Relaxed surfaces of PtNi2Si6 (C2/c)

Miller indices refer to the conventional cell with roughly a = 6.8 Å, b = 11.7 Å, c = 6.8 Å, beta = 109.5°. A slab's termination, or an adsorbate's site, needn't be the most stable one. Unless it was free, the lattice is the bulk crystal's, which may come from another functional.

A (001) slab (8 Ni, 4 Pt and 24 Si atoms), relaxed in RPBE:
36
Lattice="6.841 0 0 -3.4205 5.9677 0 0 0 25.6419" pbc="T T F"
Si 2.849 1.079 7.282
Si -0.561 2.897 7.277
Si 2.715 4.979 7.28
Ni 5.084 0.984 8.007
Ni 1.685 2.997 8.023
Pt -1.747 4.957 8.006
Si 0.496 1.073 8.676
Si 3.925 2.889 8.786
Si 0.623 4.972 8.788
Si 5.016 0.989 10.348
Si 1.737 3.074 10.359
Si -1.692 4.887 10.46
Pt 0.551 1.031 11.196
Ni 3.982 2.953 11.194
Ni 0.547 4.985 11.192
Si 2.796 4.887 11.94
Si 2.931 0.993 12.06
Si -0.62 3.073 12.058
Si 4.041 2.894 13.584
Si 0.49 4.975 13.582
Si 0.624 1.081 13.702
Ni 2.874 0.983 14.45
Ni -0.561 3.014 14.448
Pt 2.869 4.937 14.446
Si 5.113 1.081 15.182
Si 1.683 2.894 15.283
Si -1.595 4.979 15.294
Si 2.797 0.995 16.854
Si -0.504 3.079 16.856
Si 2.925 4.894 16.966
Pt 5.167 1.011 17.636
Ni 1.735 2.97 17.619
Ni -1.664 4.984 17.635
Si 0.706 0.989 18.362
Si 3.981 3.071 18.365
Si 0.572 4.889 18.36

A (001) slab with H added as an adsorbate (1 H, 8 Ni, 4 Pt and 24 Si atoms), relaxed in RPBE with the first 24 atoms held:
37
Lattice="6.841 0 0 -3.4205 5.9677 0 0 0 25.6419" pbc="T T F"
Si 2.849 1.079 6.032
Si -0.561 2.897 6.027
Si 2.715 4.979 6.03
Ni 5.084 0.984 6.757
Ni 1.685 2.997 6.773
Pt -1.747 4.957 6.756
Si 0.496 1.073 7.426
Si 3.925 2.889 7.536
Si 0.623 4.972 7.538
Si 5.016 0.989 9.098
Si 1.737 3.074 9.109
Si -1.692 4.887 9.21
Pt 0.551 1.031 9.946
Ni 3.982 2.953 9.944
Ni 0.547 4.985 9.942
Si 2.796 4.887 10.69
Si 2.931 0.993 10.81
Si -0.62 3.073 10.808
Si 4.041 2.894 12.334
Si 0.49 4.975 12.332
Si 0.624 1.081 12.452
Ni 2.874 0.983 13.2
Ni -0.561 3.014 13.198
Pt 2.869 4.937 13.196
Si 5.113 1.085 13.96
Si 1.678 2.899 14.048
Si -1.6 4.988 14.059
Si 2.783 1.023 15.621
Si -0.52 3.102 15.628
Si 2.911 4.927 15.758
Pt 5.148 1.046 16.403
Ni 1.71 3.001 16.352
Ni -1.672 5.023 16.366
Si 0.693 1.03 17.156
Si 3.964 3.103 17.217
Si 0.549 4.925 17.151
H 3.882 3.259 18.714

A (001) slab with H added as an adsorbate (1 H, 8 Ni, 4 Pt and 24 Si atoms), relaxed in RPBE with the first 24 atoms held:
37
Lattice="6.841 0 0 -3.4205 5.9677 0 0 0 25.6419" pbc="T T F"
Si 2.849 1.079 6.032
Si -0.561 2.897 6.027
Si 2.715 4.979 6.03
Ni 5.084 0.984 6.757
Ni 1.685 2.997 6.773
Pt -1.747 4.957 6.756
Si 0.496 1.073 7.426
Si 3.925 2.889 7.536
Si 0.623 4.972 7.538
Si 5.016 0.989 9.098
Si 1.737 3.074 9.109
Si -1.692 4.887 9.21
Pt 0.551 1.031 9.946
Ni 3.982 2.953 9.944
Ni 0.547 4.985 9.942
Si 2.796 4.887 10.69
Si 2.931 0.993 10.81
Si -0.62 3.073 10.808
Si 4.041 2.894 12.334
Si 0.49 4.975 12.332
Si 0.624 1.081 12.452
Ni 2.874 0.983 13.2
Ni -0.561 3.014 13.198
Pt 2.869 4.937 13.196
Si 5.115 1.078 13.955
Si 1.685 2.886 14.055
Si -1.595 4.976 14.059
Si -0.496 3.049 15.622
Si 2.795 0.972 15.654
Si 2.931 4.87 15.743
Pt 5.18 0.983 16.398
Ni 1.742 2.948 16.365
Ni -1.652 4.946 16.367
Si 0.71 0.966 17.227
Si 3.992 3.045 17.151
Si 0.583 4.853 17.152
H 0.793 0.882 18.729

A (001) slab with CO added as an adsorbate (1 C, 8 Ni, 1 O, 4 Pt and 24 Si atoms), relaxed in RPBE with the first 24 atoms held:
38
Lattice="6.841 0 0 -3.4205 5.9677 0 0 0 25.6419" pbc="T T F"
Si 2.849 1.079 6.032
Si -0.561 2.897 6.027
Si 2.715 4.979 6.03
Ni 5.084 0.984 6.757
Ni 1.685 2.997 6.773
Pt -1.747 4.957 6.756
Si 0.496 1.073 7.426
Si 3.925 2.889 7.536
Si 0.623 4.972 7.538
Si 5.016 0.989 9.098
Si 1.737 3.074 9.109
Si -1.692 4.887 9.21
Pt 0.551 1.031 9.946
Ni 3.982 2.953 9.944
Ni 0.547 4.985 9.942
Si 2.796 4.887 10.69
Si 2.931 0.993 10.81
Si -0.62 3.073 10.808
Si 4.041 2.894 12.334
Si 0.49 4.975 12.332
Si 0.624 1.081 12.452
Ni 2.874 0.983 13.2
Ni -0.561 3.014 13.198
Pt 2.869 4.937 13.196
Si 5.115 1.077 13.958
Si 1.682 2.882 14.063
Si -1.599 4.981 14.06
Si 2.844 0.972 15.619
Si -0.522 3.086 15.611
Si 2.903 4.826 15.732
Pt 5.196 0.98 16.411
Ni 1.732 2.914 16.387
Ni -1.664 4.979 16.386
Si 0.7 0.966 17.155
Si 3.996 3.055 17.201
Si 0.584 4.851 17.198
C 0.792 0.832 19.009
O 0.88 0.789 20.164

A (001) slab with CO added as an adsorbate (1 C, 8 Ni, 1 O, 4 Pt and 24 Si atoms), relaxed in RPBE with the first 24 atoms held:
38
Lattice="6.841 0 0 -3.4205 5.9677 0 0 0 25.6419" pbc="T T F"
Si 2.849 1.079 6.032
Si -0.561 2.897 6.027
Si 2.715 4.979 6.03
Ni 5.084 0.984 6.757
Ni 1.685 2.997 6.773
Pt -1.747 4.957 6.756
Si 0.496 1.073 7.426
Si 3.925 2.889 7.536
Si 0.623 4.972 7.538
Si 5.016 0.989 9.098
Si 1.737 3.074 9.109
Si -1.692 4.887 9.21
Pt 0.551 1.031 9.946
Ni 3.982 2.953 9.944
Ni 0.547 4.985 9.942
Si 2.796 4.887 10.69
Si 2.931 0.993 10.81
Si -0.62 3.073 10.808
Si 4.041 2.894 12.334
Si 0.49 4.975 12.332
Si 0.624 1.081 12.452
Ni 2.874 0.983 13.2
Ni -0.561 3.014 13.198
Pt 2.869 4.937 13.196
Si 5.121 1.076 13.928
Si 1.684 2.887 14.029
Si -1.598 4.983 14.1
Si 2.791 0.987 15.612
Si -0.536 3.152 15.605
Si 2.951 4.886 15.722
Ni 1.747 2.972 16.344
Pt 5.176 1.006 16.361
Ni -1.659 5.003 16.555
Si 0.651 1.128 17.145
Si 3.967 3.025 17.191
Si 0.651 4.858 17.208
C -2.079 5.801 18.383
O -1.944 5.516 19.524

A (001) slab with CO added as an adsorbate (1 C, 8 Ni, 1 O, 4 Pt and 24 Si atoms), relaxed in RPBE with the first 24 atoms held:
38
Lattice="6.841 0 0 -3.4205 5.9677 0 0 0 25.6419" pbc="T T F"
Si 2.849 1.079 6.032
Si -0.561 2.897 6.027
Si 2.715 4.979 6.03
Ni 5.084 0.984 6.757
Ni 1.685 2.997 6.773
Pt -1.747 4.957 6.756
Si 0.496 1.073 7.426
Si 3.925 2.889 7.536
Si 0.623 4.972 7.538
Si 5.016 0.989 9.098
Si 1.737 3.074 9.109
Si -1.692 4.887 9.21
Pt 0.551 1.031 9.946
Ni 3.982 2.953 9.944
Ni 0.547 4.985 9.942
Si 2.796 4.887 10.69
Si 2.931 0.993 10.81
Si -0.62 3.073 10.808
Si 4.041 2.894 12.334
Si 0.49 4.975 12.332
Si 0.624 1.081 12.452
Ni 2.874 0.983 13.2
Ni -0.561 3.014 13.198
Pt 2.869 4.937 13.196
Si 5.117 1.079 13.94
Si 1.684 2.893 14.043
Si -1.597 4.98 14.051
Si 2.804 0.997 15.606
Si -0.498 3.081 15.609
Si 2.929 4.894 15.718
Pt 5.175 1.011 16.394
Ni 1.742 2.971 16.38
Ni -1.658 4.986 16.39
Si 0.712 0.991 17.115
Si 3.99 3.07 17.124
Si 0.579 4.892 17.12
C 3.715 3.801 21.52
O 3.569 4.93 21.455
